Relaxed structures: MgSe/MgS on Zn0.4375Mg0.5625Se(001)

Each layer is strained to the substrate's lattice, and an alloy is one quasirandom cell.

Bulk MgS, strained in its (001) plane (MgS), relaxed in r2SCAN+rVV10:
{"group": "Imm2", "cell": {"a": 4.108, "b": 4.108, "c": 5.427}, "sites": [["Mg", "2b", 0, 0.5, 0.1249], ["S", "2a", 0, 0, 0.8751]]}

A superlattice of the two layers (12 Mg, 6 S and 6 Se atoms), relaxed in r2SCAN:
24
Lattice="4.1076 0 0 0 4.1076 0 0 0 34.5509" pbc="T T T"
Mg 0 0 0.715
Se 2.054 0 2.236
Mg 2.054 2.054 3.761
Se 0 2.054 5.288
Mg 0 0 6.815
Se 2.054 0 8.34
Mg 2.054 2.054 9.865
Se 0 2.054 11.389
Mg 0 0 12.913
Se 2.054 0 14.436
Mg 2.054 2.054 15.958
Se 0 2.054 17.479
Mg 0 0 18.997
S 2.054 0 20.357
Mg 2.054 2.054 21.71
S 0 2.054 23.061
Mg 0 0 24.414
S 2.054 0 25.767
Mg 2.054 2.054 27.121
S 0 2.054 28.475
Mg 0 0 29.83
S 2.054 0 31.186
Mg 2.054 2.054 32.542
S 0 2.054 33.901
